Relaxed surfaces of CsC15Nb30O6 (Cm)

Miller indices refer to the conventional cell with roughly a = 5.4 Å, b = 9.4 Å, c = 29.8 Å, beta = 93.5°. A slab's termination, or an adsorbate's site, needn't be the most stable one. Unless it was free, the lattice is the bulk crystal's, which may come from another functional.

A (001) slab (30 C, 2 Cs, 60 Nb and 12 O atoms), relaxed in r2SCAN with the first 78 atoms held:
104
Lattice="5.4284 0 0 0 9.4023 0 0 0 46.1222" pbc="T T F"
C 0 0 13.096
C 2.714 1.567 13.101
C 0 3.134 13.101
C 2.714 4.701 13.096
C 0 6.268 13.101
C 2.714 7.835 13.101
Nb 3.618 0 14.289
Nb 0.906 1.568 14.289
Nb 3.62 3.133 14.289
Nb 0.904 4.701 14.289
Nb 3.62 6.269 14.289
Nb 0.906 7.834 14.289
Nb 1.81 0 16.806
Nb 4.524 1.567 16.806
Nb 1.81 3.134 16.806
Nb 4.524 4.701 16.806
Nb 1.81 6.268 16.806
Nb 4.524 7.835 16.806
C 0 0 18.045
C 2.714 1.567 18.045
C 0 3.134 18.045
C 2.715 4.701 18.045
C 0 6.268 18.045
C 2.714 7.835 18.045
Nb 3.619 0 19.285
Nb 0.905 1.567 19.285
Nb 3.619 3.134 19.285
Nb 0.905 4.701 19.285
Nb 3.619 6.268 19.285
Nb 0.905 7.835 19.285
Nb 1.809 0 21.787
Nb 4.524 1.567 21.787
Nb 1.809 3.134 21.787
Nb 4.524 4.701 21.787
Nb 1.809 6.268 21.787
Nb 4.524 7.835 21.787
C 0 0 23.031
C 2.714 1.567 23.031
C 0 3.134 23.031
C 2.714 4.701 23.031
C 0 6.268 23.031
C 2.714 7.835 23.031
Nb 3.619 0 24.274
Nb 0.905 1.567 24.274
Nb 3.619 3.134 24.274
Nb 0.905 4.701 24.274
Nb 3.619 6.268 24.274
Nb 0.905 7.835 24.274
Nb 1.809 0 26.776
Nb 4.523 1.567 26.776
Nb 1.809 3.134 26.776
Nb 4.523 4.701 26.776
Nb 1.809 6.268 26.776
Nb 4.523 7.835 26.776
C 0 0 28.016
C 2.714 1.567 28.017
C 0 3.134 28.017
C 2.714 4.701 28.016
C 0 6.268 28.017
C 2.714 7.835 28.017
Nb 3.619 0 29.256
Nb 0.904 1.567 29.255
Nb 3.619 3.134 29.255
Nb 0.904 4.701 29.256
Nb 3.619 6.268 29.255
Nb 0.904 7.835 29.255
Nb 1.807 0 31.772
Nb 4.524 1.569 31.772
Nb 1.81 3.132 31.772
Nb 4.521 4.701 31.772
Nb 1.81 6.27 31.772
Nb 4.524 7.833 31.772
C 0.004 0 32.963
C 2.711 1.571 32.963
C 5.425 3.13 32.963
C 2.719 4.701 32.963
C 5.425 6.273 32.963
C 2.711 7.831 32.963
Cs 0.006 0 8.475
O 3.622 0 10.699
O 0.898 1.553 10.708
O 3.621 3.126 10.739
O 0.906 4.701 10.745
O 3.621 6.276 10.739
O 0.898 7.849 10.708
Nb 1.807 3.134 11.828
Nb 4.523 4.701 11.826
Nb 1.807 6.268 11.828
Nb 1.826 0 11.857
Nb 4.517 1.582 11.857
Nb 4.517 7.821 11.857
Nb 3.622 0 34.232
Nb 0.905 1.562 34.232
Nb 3.618 3.13 34.228
Nb 0.902 4.701 34.164
Nb 3.618 6.273 34.228
Nb 0.905 7.84 34.232
O 1.806 0 35.317
O 4.527 1.577 35.327
O 4.527 7.825 35.327
O 1.802 3.151 35.352
O 4.534 4.701 35.364
O 1.802 6.251 35.352
Cs 0.919 4.701 37.627

A (132) slab (60 C, 4 Cs, 120 Nb and 24 O atoms), relaxed in r2SCAN with the first 92 atoms held:
208
Lattice="9.4022 0 0 -1.5394 30.4057 0 0 0 28.8388" pbc="T T F"
Nb 0 4.039 12.1
Nb 3.134 4.039 12.1
Nb 6.268 4.039 12.1
O 1.6 17.989 12.307
O 4.724 17.988 12.308
O 7.863 17.99 12.299
Nb 1.567 1.404 12.465
Nb 4.701 1.404 12.465
Nb 7.835 1.404 12.465
C 1.562 10.278 12.503
C 4.705 10.278 12.503
C 7.835 10.28 12.495
Cs 3.151 15.326 12.658
Nb 0.028 24.128 12.684
Nb 3.162 24.128 12.684
Nb 6.296 24.128 12.684
Nb 1.594 21.478 13.045
Nb 4.73 21.479 13.045
Nb 7.863 21.478 13.047
C 0 -0.001 13.092
C 3.134 -0.001 13.092
C 6.268 -0.001 13.092
Nb 0.001 8.926 13.137
Nb 3.134 8.926 13.14
Nb 6.266 8.926 13.137
Nb 1.567 6.276 13.5
Nb 4.701 6.276 13.5
Nb 7.835 6.277 13.5
C 0.028 20.128 13.684
C 3.162 20.123 13.683
C 6.296 20.128 13.684
Nb 0.028 29.001 13.718
Nb 3.162 29.001 13.718
Nb 6.296 29.001 13.719
O -0.005 12.414 13.882
O 3.134 12.416 13.873
O 6.273 12.414 13.882
C 0 4.876 14.128
C 3.134 4.877 14.128
C 6.268 4.877 14.128
Nb 1.595 26.365 14.084
Nb 4.729 26.365 14.084
Nb 7.863 26.365 14.084
Nb 1.586 18.709 14.313
Nb 4.737 18.709 14.312
Nb 7.863 18.712 14.298
Nb 1.567 11.143 14.534
Nb 4.701 11.143 14.533
Nb 7.834 11.108 14.526
C 0.028 24.964 14.711
C 3.162 24.964 14.711
C 6.296 24.964 14.711
Nb 1.567 3.475 14.755
Nb 4.701 3.475 14.755
Nb 7.835 3.475 14.755
O 0.023 17.424 14.962
O 3.162 17.426 14.954
O 6.301 17.425 14.962
Nb 0 0.84 15.12
Nb 3.134 0.84 15.12
Nb 6.268 0.84 15.12
C 0.004 9.714 15.158
C 3.134 9.716 15.15
C 6.263 9.714 15.158
Cs 7.853 14.762 15.313
Nb 1.595 23.564 15.339
Nb 4.729 23.564 15.339
Nb 7.863 23.564 15.339
Nb 0.029 20.915 15.7
Nb 3.162 20.914 15.702
Nb 6.295 20.914 15.7
C 0.028 29.841 15.747
C 3.162 29.841 15.747
C 6.296 29.841 15.747
Nb 1.565 8.362 15.792
Nb 4.702 8.362 15.792
Nb 7.835 8.362 15.795
Nb 0 5.712 16.155
Nb 3.134 5.713 16.155
Nb 6.268 5.712 16.155
C 1.595 19.564 16.339
C 4.729 19.564 16.339
C 7.863 19.559 16.338
Nb 1.595 28.437 16.374
Nb 4.729 28.437 16.373
Nb 7.863 28.437 16.373
O 4.696 11.85 16.537
O 1.572 11.85 16.537
O 7.835 11.852 16.528
Nb 0.028 25.801 16.739
Nb 3.162 25.801 16.739
Nb 6.296 25.801 16.739
O 3.134 12.933 8.36
Nb 1.559 7.352 8.459
Nb 4.707 7.353 8.46
Nb 7.834 7.381 8.484
C -0.001 5.973 8.715
C 3.133 5.97 8.71
C 6.267 5.973 8.715
O 0.025 13.562 8.836
O 6.244 13.563 8.838
Nb 7.835 12.308 9.45
Nb 1.485 12.422 9.364
Nb 4.784 12.422 9.364
Nb 1.568 4.688 9.472
Nb 4.699 4.688 9.472
Nb 7.834 4.696 9.468
C 0.02 10.901 9.707
C 6.248 10.9 9.706
C 3.134 10.827 9.944
Nb 0.001 1.98 9.961
Nb 3.134 1.98 9.958
Nb 6.267 1.98 9.96
Cs 7.841 15.813 10.103
C 1.567 0.546 10.322
C 4.701 0.546 10.322
C 7.835 0.546 10.323
Nb 1.552 9.561 10.454
Nb 4.716 9.561 10.454
Nb 7.835 9.579 10.457
Nb 0.025 22.023 10.627
Nb 3.164 22.024 10.625
Nb 6.299 22.021 10.626
Nb -0.001 6.865 10.88
Nb 3.134 6.868 10.879
Nb 6.268 6.865 10.88
C 1.597 20.664 10.895
C 4.728 20.662 10.894
C 7.863 20.656 10.897
Nb 1.595 29.636 11.074
Nb 4.728 29.636 11.074
Nb 7.863 29.636 11.074
O 1.585 13.048 11.226
O 4.683 13.047 11.226
O 7.836 13.035 11.291
C 1.568 5.429 11.494
C 4.699 5.429 11.494
C 7.835 5.428 11.494
Nb 0.028 26.926 11.541
Nb 3.162 26.926 11.541
Nb 6.296 26.927 11.542
Nb 0.038 19.37 11.745
Nb 3.162 19.372 11.741
Nb 6.287 19.37 11.742
Nb 0.014 11.686 11.905
Nb 3.134 11.668 11.914
Nb 6.254 11.686 11.904
C 1.595 25.538 11.992
C 4.729 25.537 11.991
C 7.863 25.537 11.991
C 1.567 4.303 16.848
C 4.701 4.303 16.848
C 7.835 4.304 16.847
Nb 0.018 18.167 16.939
Nb 3.18 18.174 16.931
Nb 6.287 18.154 16.926
Nb -0.005 10.486 17.095
Nb 3.134 10.453 17.1
Nb 6.272 10.486 17.095
Nb 0 2.915 17.297
Nb 3.134 2.914 17.297
Nb 6.268 2.915 17.297
C 1.594 24.412 17.344
C 4.73 24.412 17.345
C 7.861 24.411 17.344
O 1.596 16.808 17.542
Cs 3.105 14.264 17.568
O 4.742 16.802 17.611
O 7.851 16.803 17.629
Nb 1.566 0.204 17.765
Nb 4.701 0.205 17.765
Nb 7.835 0.204 17.765
C 1.565 9.177 17.94
C 4.703 9.177 17.94
C 7.835 9.188 17.939
Nb 0.028 22.973 17.957
Nb 3.16 22.975 17.96
Nb 6.296 22.972 17.96
Nb -0.002 7.825 18.212
Nb 3.134 7.813 18.213
Nb 6.27 7.825 18.212
Nb 1.596 20.257 18.385
Nb 4.715 20.287 18.383
Nb 7.876 20.282 18.377
C 1.594 29.293 18.516
C 4.728 29.294 18.516
C 7.862 29.293 18.516
C 6.303 19.022 18.889
Nb 0.026 27.859 18.878
Nb 3.161 27.86 18.878
Nb 6.295 27.86 18.881
C 0.018 18.934 19.118
C 3.167 18.931 19.14
Nb 1.589 17.469 19.394
Nb 1.592 25.142 19.371
Nb 7.86 25.149 19.367
Nb 4.728 25.152 19.366
Nb 4.658 17.438 19.482
Nb 7.946 17.434 19.487
O 3.201 16.262 19.939
O 0.007 16.345 20.077
C 0.025 23.861 20.123
C 3.16 23.867 20.125
C 6.291 23.869 20.129
Nb 1.595 22.455 20.352
Nb 4.718 22.489 20.387
Nb 7.864 22.485 20.377
O 6.29 16.977 20.514

A (20-3) slab (60 C, 4 Cs, 120 Nb and 24 O atoms), relaxed in r2SCAN with the first 92 atoms held:
208
Lattice="9.4023 0 0 -4.7012 30.4157 0 0 0 28.8142" pbc="T T F"
Nb -3.134 26.942 12.095
Nb 0 26.942 12.095
Nb 3.134 26.942 12.095
O -1.562 12.98 12.271
O 1.562 12.98 12.271
O 4.701 12.983 12.279
C -1.567 20.705 12.504
C 1.567 20.705 12.504
C 4.701 20.7 12.505
Nb -1.567 29.578 12.456
Nb 1.567 29.578 12.456
Nb 4.701 29.578 12.456
Nb 0 6.844 12.662
Nb 3.134 6.843 12.662
Nb 6.268 6.843 12.662
Nb 1.569 9.494 13.021
Nb 4.701 9.493 13.018
Nb 7.833 9.494 13.021
C 1.567 0.567 13.08
C 4.701 0.567 13.08
C 7.835 0.567 13.08
Nb -3.133 22.057 13.141
Nb 0 22.056 13.139
Nb 3.133 22.057 13.141
Cs 4.701 15.9 13.52
Nb -1.567 24.707 13.498
Nb 1.567 24.707 13.498
Nb 4.701 24.707 13.498
Nb 0 1.973 13.705
Nb 3.134 1.973 13.705
Nb 6.268 1.973 13.705
C 0 10.849 13.66
C 3.13 10.847 13.653
C 6.273 10.847 13.653
O 0 18.57 13.892
O 3.139 18.568 13.884
O 6.263 18.568 13.884
Nb 1.567 4.609 14.065
Nb 4.701 4.609 14.065
Nb 7.835 4.609 14.065
C -3.134 26.108 14.124
C 0 26.108 14.124
C 3.134 26.108 14.124
Nb 4.701 12.242 14.282
Nb -1.567 12.277 14.275
Nb 1.567 12.277 14.275
Nb -1.576 19.853 14.532
Nb 1.576 19.853 14.532
Nb 4.701 19.856 14.546
C 0 6.011 14.691
C 3.134 6.011 14.69
C 6.268 6.011 14.69
Nb -1.567 27.51 14.749
Nb 1.567 27.51 14.749
Nb 4.701 27.51 14.749
O 3.139 13.548 14.925
O 6.263 13.548 14.925
O 0 13.551 14.933
Nb -3.134 30.146 15.11
Nb 0 30.146 15.11
Nb 3.134 30.146 15.11
C -3.134 21.273 15.158
C 0 21.268 15.159
C 3.134 21.273 15.158
Nb 1.567 7.411 15.316
Nb 4.701 7.412 15.316
Nb 7.835 7.411 15.316
C 0 1.135 15.734
C 3.134 1.135 15.734
C 6.268 1.135 15.734
Nb 0 10.061 15.672
Nb 3.132 10.062 15.675
Nb 6.27 10.062 15.675
Nb -1.568 22.625 15.795
Nb 1.568 22.625 15.795
Nb 4.701 22.624 15.793
Cs 0 16.468 16.174
Nb -3.134 25.275 16.152
Nb 0 25.275 16.152
Nb 3.134 25.275 16.152
C -1.571 11.415 16.307
C 1.571 11.415 16.307
C 4.701 11.417 16.314
Nb 1.567 2.541 16.359
Nb 4.701 2.541 16.359
Nb 7.835 2.541 16.359
O -1.562 19.135 16.538
O 1.562 19.135 16.538
O 4.701 19.138 16.546
Nb 0 5.177 16.719
Nb 3.134 5.177 16.719
Nb 6.268 5.177 16.719
O 3.096 17.883 8.417
O 6.307 17.883 8.417
Nb -1.557 23.613 8.466
Nb 1.557 23.613 8.466
Nb 4.701 23.627 8.462
C -3.129 25.002 8.71
C 0 25.014 8.711
C 3.129 25.002 8.71
O 0 17.366 9.018
Nb -1.541 18.567 9.388
Nb 1.541 18.567 9.388
Nb 4.701 18.672 9.383
Nb -1.569 26.289 9.468
Nb 1.569 26.289 9.468
Nb 4.701 26.287 9.465
C 0 20.067 9.672
C 3.17 20.126 9.864
C 6.232 20.126 9.864
Nb 0 29 9.95
Nb -3.134 28.997 9.951
Nb 3.134 28.997 9.951
C 0 0.016 10.312
C 3.135 0.017 10.312
C 6.268 0.017 10.312
Nb -1.554 21.412 10.448
Nb 1.554 21.412 10.448
Nb 4.701 21.45 10.487
Nb 0 8.941 10.601
Nb 3.136 8.953 10.601
Nb 6.266 8.953 10.601
C -1.569 10.304 10.871
C 1.569 10.304 10.871
C 4.701 10.316 10.873
Nb -3.132 24.114 10.877
Nb 0 24.115 10.874
Nb 3.132 24.114 10.877
Nb 1.567 1.333 11.061
Nb 4.701 1.334 11.061
Nb 7.835 1.333 11.061
O 4.701 17.957 11.194
O -1.581 17.951 11.263
O 1.581 17.951 11.263
Nb 0 4.044 11.524
Nb 3.134 4.044 11.524
Nb 6.268 4.044 11.524
Cs 0 15.44 11.493
C -1.568 25.553 11.492
C 1.568 25.553 11.492
C 4.701 25.551 11.491
Nb 0 11.582 11.707
Nb 3.138 11.616 11.714
Nb 6.264 11.616 11.714
Nb 0 19.328 11.911
Nb 3.117 19.309 11.925
Nb 6.285 19.309 11.925
C 1.567 5.433 11.971
C 4.701 5.434 11.972
C 7.835 5.433 11.971
C -1.567 26.685 16.843
C 1.567 26.685 16.843
C 4.701 26.685 16.843
Nb 0 12.804 16.894
Nb 3.12 12.823 16.904
Nb 6.282 12.823 16.904
Nb -3.123 20.519 17.101
Nb 0 20.521 17.103
Nb 3.123 20.519 17.101
C 1.565 6.567 17.323
C 4.701 6.566 17.323
C 7.837 6.567 17.323
Nb -3.134 28.074 17.29
Nb 0 28.075 17.289
Nb 3.134 28.074 17.29
O 4.701 14.173 17.516
O -1.55 14.185 17.581
O 1.55 14.185 17.581
Nb 0 0.369 17.753
Nb 3.134 0.369 17.753
Nb 6.269 0.369 17.753
Nb 0 8.006 17.937
Nb 3.135 8.003 17.935
Nb 6.268 8.003 17.935
C -1.565 21.813 17.947
C 1.565 21.813 17.947
C 4.701 21.807 17.943
Nb -3.136 23.173 18.212
Nb 0 23.175 18.217
Nb 3.136 23.173 18.212
Nb -1.582 10.699 18.357
Nb 1.582 10.699 18.357
Nb 4.701 10.717 18.353
C 1.567 1.686 18.503
C 4.701 1.686 18.502
C 7.835 1.686 18.503
Cs 4.701 16.954 18.721
Nb 0 3.12 18.864
Nb 3.133 3.12 18.863
Nb 6.269 3.12 18.863
C 0 11.966 18.865
C 3.114 12.039 19.103
C 6.288 12.039 19.103
Nb 1.566 5.829 19.347
Nb 7.837 5.829 19.347
Nb 4.701 5.837 19.35
Nb 4.701 13.447 19.359
Nb -1.649 13.56 19.443
Nb 1.649 13.56 19.443
O 3.109 14.7 19.973
O 6.293 14.7 19.973
C 0 7.112 20.107
C 3.134 7.115 20.101
C 6.268 7.115 20.101
Nb 4.701 8.524 20.33
Nb 1.574 8.494 20.356
Nb 7.828 8.494 20.356
O 0 14.072 20.449

A (131) slab (60 C, 4 Cs, 120 Nb and 24 O atoms), relaxed in r2SCAN with the first 86 atoms held:
208
Lattice="9.4022 0 0 3.1617 29.9597 0 0 0 28.2258" pbc="T T F"
O 7.863 17.849 11.944
O 4.724 17.848 11.952
O 11.002 17.848 11.952
Nb 3.133 11.518 12.077
Nb 6.268 11.553 12.082
Nb 9.402 11.553 12.082
C 1.567 5.276 12.233
C 4.701 5.275 12.233
C 7.835 5.276 12.233
Nb 4.73 21.39 12.378
Nb 7.863 21.39 12.38
Nb 10.996 21.39 12.378
Nb 3.162 28.942 12.382
Nb 6.296 28.942 12.382
Nb 9.43 28.942 12.382
Cs 3.151 15.227 12.537
C 1.562 10.186 12.83
C 4.705 10.186 12.83
C 7.835 10.187 12.822
Nb 3.134 3.935 12.982
Nb 6.268 3.935 12.982
Nb 9.402 3.935 12.982
Nb 4.729 26.349 12.979
Nb 7.863 26.349 12.979
Nb 10.997 26.349 12.979
C 3.162 20.096 13.133
C 6.296 20.101 13.134
C 9.43 20.101 13.134
Nb 1.567 1.343 13.579
Nb 4.701 1.343 13.579
Nb 7.835 1.343 13.579
Nb 3.134 8.895 13.584
Nb 6.266 8.895 13.581
Nb 9.404 8.895 13.581
C 3.162 25.009 13.728
C 6.296 25.009 13.728
C 9.43 25.009 13.728
Nb 4.737 18.743 13.885
Nb 7.863 18.746 13.87
Nb 10.988 18.744 13.886
O 3.134 12.436 14.006
O 6.273 12.435 14.014
O 9.397 12.435 14.014
Nb 1.567 6.288 14.178
Nb 4.701 6.288 14.178
Nb 7.835 6.288 14.178
C 0 -0.001 14.328
C 3.134 -0.001 14.328
C 6.268 -0.001 14.328
Nb 4.729 23.671 14.477
Nb 7.863 23.671 14.478
Nb 10.997 23.671 14.477
O 3.162 17.523 14.638
O 6.301 17.522 14.647
O 9.425 17.522 14.647
Nb 1.567 11.227 14.776
Nb 4.701 11.227 14.776
Nb 7.834 11.192 14.772
C 3.134 4.949 14.927
C 6.268 4.949 14.927
C 9.402 4.949 14.927
Nb 3.162 21.063 15.074
Nb 6.295 21.063 15.072
Nb 9.431 21.064 15.072
Nb 4.729 28.616 15.076
Nb 7.863 28.616 15.076
Nb 10.997 28.616 15.076
Cs 7.853 14.9 15.232
C 3.134 9.86 15.517
C 6.263 9.859 15.524
C 9.406 9.859 15.524
Nb 1.567 3.609 15.676
Nb 4.701 3.609 15.676
Nb 7.835 3.609 15.676
Nb 3.162 26.023 15.674
Nb 6.296 26.023 15.674
Nb 9.43 26.023 15.674
C 4.729 19.775 15.828
C 7.863 19.77 15.828
C 10.997 19.775 15.828
Nb 3.134 1.016 16.274
Nb 6.268 1.016 16.274
Nb 9.402 1.016 16.274
Nb 1.565 8.569 16.276
Nb 4.702 8.569 16.276
Nb 7.835 8.568 16.279
O 3.134 12.44 8.438
Nb 1.565 2.026 8.486
Nb 4.702 2.026 8.486
Nb 7.835 2.026 8.485
C 3.134 0.659 8.852
C 6.269 0.659 8.854
C 9.401 0.659 8.854
O 6.242 13.143 8.864
O 9.428 13.142 8.863
Nb 1.561 6.991 9.041
Nb 4.708 6.991 9.04
Nb 7.836 7.027 9.069
C 3.135 5.667 9.454
C 6.269 5.674 9.462
C 9.403 5.674 9.462
Nb 1.479 12.047 9.487
Nb 4.788 12.047 9.487
Nb 7.834 11.946 9.583
Nb 4.729 29.393 9.699
Nb 7.862 29.393 9.699
Nb 10.997 29.392 9.7
Cs 7.839 15.499 9.938
Nb 3.163 21.724 9.91
Nb 6.298 21.722 9.912
Nb 9.427 21.724 9.912
C 6.248 10.567 9.963
C 9.422 10.568 9.964
Nb 1.568 4.368 10.239
Nb 4.701 4.368 10.239
Nb 7.836 4.373 10.232
C 3.134 10.508 10.22
C 4.728 20.392 10.307
C 7.863 20.386 10.311
C 10.998 20.393 10.307
Nb 3.162 26.757 10.403
Nb 6.296 26.757 10.405
Nb 9.43 26.756 10.403
Nb 1.546 9.297 10.841
Nb 4.721 9.297 10.841
Nb 3.134 1.712 10.938
Nb 6.268 1.712 10.94
Nb 9.402 1.712 10.94
Nb 7.835 9.323 10.851
C 4.729 25.397 10.928
C 7.863 25.398 10.928
C 10.997 25.398 10.928
O 1.585 12.837 11.288
O 4.683 12.837 11.288
Nb 3.162 19.179 11.266
Nb 6.286 19.178 11.267
Nb 9.44 19.177 11.27
O 7.835 12.845 11.359
Nb 3.134 6.665 11.533
Nb 6.27 6.664 11.538
Nb 9.4 6.665 11.538
C 1.567 0.325 11.655
C 4.701 0.325 11.655
C 7.835 0.324 11.656
Nb 3.162 24.068 11.682
Nb 6.296 24.067 11.681
Nb 9.43 24.067 11.681
C 4.73 24.693 16.396
C 7.861 24.692 16.396
C 10.997 24.692 16.395
Nb 3.179 18.446 16.54
Nb 6.285 18.424 16.538
Nb 9.42 18.438 16.55
O 1.573 12.079 16.728
O 4.694 12.08 16.728
O 7.835 12.075 16.708
Nb 3.134 5.912 16.958
Nb 6.267 5.912 16.961
Nb 9.403 5.912 16.961
Nb 3.161 23.321 17.145
Nb 6.296 23.317 17.144
Nb 9.43 23.319 17.142
C 4.728 29.638 17.09
C 7.862 29.637 17.09
C 10.996 29.639 17.09
O 4.741 17.139 17.34
O 10.998 17.138 17.273
Nb 3.134 10.746 17.405
Nb 6.271 10.778 17.398
Nb 9.398 10.778 17.398
O 7.851 17.143 17.36
Cs 3.107 14.6 17.506
Nb 3.161 28.277 17.629
Nb 6.295 28.277 17.632
Nb 9.429 28.276 17.629
C 1.567 4.61 17.734
C 4.7 4.61 17.734
C 7.835 4.611 17.733
Nb 4.716 20.681 17.798
Nb 7.875 20.676 17.792
Nb 10.998 20.652 17.803
Nb 3.134 3.27 18.122
Nb 6.268 3.271 18.123
Nb 9.401 3.271 18.123
Nb 4.729 25.629 18.341
Nb 7.86 25.627 18.343
Nb 10.994 25.62 18.346
C 1.565 9.547 18.353
C 4.703 9.547 18.353
C 7.835 9.559 18.352
C 6.302 19.468 18.418
C 3.166 19.396 18.673
C 9.421 19.4 18.65
Nb 3.134 8.213 18.752
Nb 6.27 8.227 18.752
Nb 9.399 8.227 18.752
Nb 4.658 17.941 19.147
Nb 10.99 17.961 19.058
Nb 7.944 17.942 19.153
C 3.161 24.416 19.213
C 6.29 24.415 19.216
C 9.427 24.409 19.212
Nb 10.998 23.029 19.57
Nb 4.716 23.067 19.602
Nb 7.865 23.061 19.592
O 3.2 16.808 19.705
O 9.409 16.91 19.84
O 6.289 17.577 20.219

A (130) slab (60 C, 4 Cs, 120 Nb and 24 O atoms), relaxed in r2SCAN with the first 80 atoms held:
208
Lattice="9.4022 0 0 -1.5395 29.7555 0 0 0 27.4101" pbc="T T F"
Nb 1.567 6.248 11.631
Nb 4.701 6.248 11.631
Nb 7.835 6.249 11.631
Nb 1.567 11.221 11.78
Nb 4.701 11.221 11.78
Nb 7.834 11.186 11.779
Cs 7.853 14.921 11.901
C 1.595 19.83 12.054
C 4.729 19.83 12.053
C 7.863 19.824 12.053
C 1.595 24.771 12.201
C 4.729 24.771 12.201
C 7.863 24.771 12.201
C 0 -0.001 12.35
C 3.134 -0.001 12.35
C 6.268 -0.001 12.35
C 0 4.983 12.499
C 3.134 4.983 12.499
C 6.268 4.983 12.499
C 0.004 9.927 12.649
C 3.134 9.927 12.641
C 6.263 9.927 12.649
Nb 0.036 18.545 12.925
Nb 3.162 18.546 12.91
Nb 6.287 18.546 12.926
Nb 0.028 23.506 13.068
Nb 3.162 23.506 13.069
Nb 6.296 23.506 13.068
Nb 0.028 28.485 13.217
Nb 3.162 28.485 13.217
Nb 6.296 28.485 13.217
Nb 1.567 3.716 13.366
Nb 4.701 3.716 13.366
Nb 7.835 3.716 13.366
Nb 1.565 8.71 13.514
Nb 4.702 8.71 13.514
Nb 7.835 8.71 13.517
O 1.572 12.275 13.625
O 4.696 12.274 13.625
O 7.835 12.275 13.616
O 1.6 17.398 13.794
O 4.724 17.397 13.794
O 7.863 17.398 13.786
Nb 1.594 20.963 13.897
Nb 4.73 20.963 13.897
Nb 7.863 20.963 13.899
Nb 1.595 25.957 14.047
Nb 4.729 25.957 14.047
Nb 7.863 25.957 14.047
Nb 0 1.188 14.196
Nb 3.134 1.188 14.196
Nb 6.268 1.188 14.196
Nb 0 6.167 14.344
Nb 3.134 6.168 14.344
Nb 6.268 6.167 14.344
Nb 0 11.14 14.493
Nb 3.133 11.105 14.492
Nb 6.268 11.14 14.493
Cs 3.151 14.84 14.614
C 0.028 19.748 14.766
C 3.162 19.743 14.766
C 6.296 19.748 14.767
C 0.028 24.69 14.914
C 3.162 24.69 14.914
C 6.296 24.69 14.914
C 0.028 29.674 15.063
C 3.162 29.674 15.063
C 6.296 29.674 15.063
C 1.567 4.902 15.212
C 4.701 4.902 15.212
C 7.835 4.902 15.212
C 1.562 9.846 15.362
C 4.705 9.846 15.362
C 7.835 9.846 15.354
Nb 1.586 18.465 15.639
Nb 4.737 18.464 15.638
Nb 7.863 18.465 15.623
Nb 1.595 23.425 15.781
Nb 4.729 23.425 15.781
Nb 7.863 23.425 15.782
O 7.835 11.752 8.065
O 1.541 12.489 8.428
O 4.726 12.489 8.428
Nb 1.597 21.238 8.724
Nb 4.727 21.236 8.721
Nb 7.864 21.235 8.719
Nb 1.596 26.234 8.889
Nb 4.731 26.234 8.89
Nb 7.864 26.233 8.889
Nb 0 1.455 9.025
Nb 3.133 1.453 9.025
Nb 6.266 1.455 9.025
Nb 0.007 6.367 9.134
Nb 6.263 6.366 9.134
Nb 3.135 6.405 9.158
Nb 0.084 11.457 9.151
Nb 6.182 11.458 9.152
C 3.162 19.948 9.238
C 0.027 19.952 9.234
C 6.297 19.951 9.231
Nb 3.133 11.368 9.259
Cs 3.139 14.946 9.292
C 0.029 24.942 9.411
C 3.163 24.942 9.411
C 6.297 24.941 9.411
C 1.566 0.168 9.567
C 4.7 0.168 9.566
C 7.834 0.169 9.567
C 1.567 5.091 9.666
C 4.702 5.091 9.666
C 7.836 5.085 9.66
C 1.546 10.029 9.768
C 4.721 10.029 9.768
C 7.834 9.997 10.025
Nb 1.585 18.804 10.264
Nb 4.739 18.804 10.265
Nb 7.863 18.803 10.262
Nb 1.596 23.691 10.27
Nb 4.73 23.689 10.268
Nb 7.864 23.69 10.268
Nb 1.594 28.677 10.435
Nb 4.728 28.678 10.434
Nb 7.861 28.678 10.434
Nb 0 3.867 10.579
Nb 3.134 3.872 10.57
Nb 6.269 3.867 10.579
Nb 0.018 8.847 10.757
Nb 6.248 8.847 10.757
Nb 3.133 8.872 10.761
O -0.018 12.422 10.869
O 3.134 12.436 10.941
O 6.286 12.423 10.869
O 0.024 17.532 11.031
O 3.161 17.533 11.025
O 6.301 17.533 11.03
Nb 0.03 21.108 11.241
Nb 3.16 21.108 11.243
Nb 6.295 21.105 11.241
Nb 0.028 26.099 11.397
Nb 3.163 26.099 11.397
Nb 6.296 26.099 11.397
Nb 1.567 1.322 11.548
Nb 4.701 1.322 11.548
Nb 7.835 1.322 11.548
Nb 1.595 28.351 15.865
Nb 4.729 28.35 15.865
Nb 7.863 28.351 15.865
Nb 0 3.574 16.016
Nb 3.134 3.574 16.017
Nb 6.267 3.574 16.016
Nb -0.001 8.563 16.167
Nb 3.134 8.569 16.171
Nb 6.268 8.563 16.167
O -0.01 12.133 16.383
O 3.133 12.126 16.361
O 6.276 12.132 16.382
O 6.298 17.235 16.468
O 0.038 17.256 16.54
O 3.152 17.263 16.558
Nb 3.178 20.825 16.647
Nb 0.011 20.83 16.651
Nb 6.299 20.798 16.655
Nb 0.025 25.806 16.834
Nb 3.159 25.806 16.835
Nb 6.293 25.8 16.843
Nb 1.569 0.995 16.979
Nb 4.702 0.995 16.979
Nb 7.836 0.996 16.978
Cs 7.813 14.726 17.001
Nb 1.565 5.984 17.145
Nb 4.702 5.984 17.145
Nb 7.835 5.982 17.141
Nb 1.569 10.88 17.147
Nb 4.697 10.879 17.147
Nb 7.835 10.849 17.156
C 1.602 19.681 17.38
C 4.719 19.637 17.634
C 7.869 19.633 17.652
C 4.724 24.579 17.748
C 7.86 24.583 17.748
C 1.589 24.587 17.752
C 1.597 29.504 17.847
C 4.731 29.505 17.846
C 7.864 29.505 17.846
C -0.001 4.731 18.001
C 3.133 4.733 18.002
C 6.267 4.731 18.002
C 0.001 9.714 18.176
C 3.133 9.728 18.175
C 6.266 9.714 18.176
Nb 6.289 18.244 18.172
Nb -0.047 18.233 18.263
Nb 3.246 18.236 18.269
Nb 0.016 23.309 18.284
Nb 3.161 23.304 18.276
Nb 6.293 23.267 18.253
Nb 0.029 28.218 18.387
Nb 3.165 28.219 18.389
Nb 6.297 28.219 18.388
Nb 1.566 3.44 18.523
Nb 4.7 3.44 18.523
Nb 7.834 3.44 18.524
Nb 1.569 8.441 18.691
Nb 4.698 8.441 18.691
Nb 7.834 8.425 18.69
O 7.903 17.156 18.93
O 4.707 17.266 19.049
O 1.586 17.99 19.367
